Relaxed crystal structures

LiSnCl3 (R3c), relaxed in HSE06:
{"group": "R3c", "cell": {"a": 7.026, "c": 18.551}, "sites": [["Li", "6a", 0, 0, 0], ["Sn", "6a", 0, 0, 0.1897], ["Cl", "18b", 0.0137, 0.4395, 0.2675]]}

Sn3(PO4)F3 (R3), relaxed in HSE06:
{"group": "R3", "cell": {"a": 12.226, "c": 4.689}, "sites": [["Sn", "9b", 0.1009, 0.5454, 0], ["P", "3a", 0, 0, 0.8425], ["O", "3a", 0, 0, 0.512], ["O", "9b", 0.0869, 0.9506, 0.9427], ["F", "9b", 0.1315, 0.3942, 0.0583]]}

CaSnF4 (P4/mmm), relaxed in HSE06:
{"group": "P4/mmm", "cell": {"a": 3.984, "c": 5.722}, "sites": [["Ca", "1a", 0, 0, 0], ["Sn", "1d", 0.5, 0.5, 0.5], ["F", "4i", 0, 0.5, 0.2352]]}

CsSnS3 (P-1), relaxed in HSE06:
{"group": "P-1", "cell": {"a": 6.794, "b": 7.921, "c": 7.619, "alpha": 102.62, "beta": 113.12, "gamma": 107.44}, "sites": [["Cs", "2i", 0.2288, 0.1799, 0.3553], ["Sn", "2i", 0.2216, 0.5109, 0.9259], ["S", "2i", 0.1723, 0.5927, 0.6186], ["S", "2i", 0.2148, 0.7024, 0.2159], ["S", "2i", 0.3397, 0.2532, 0.9311]]}
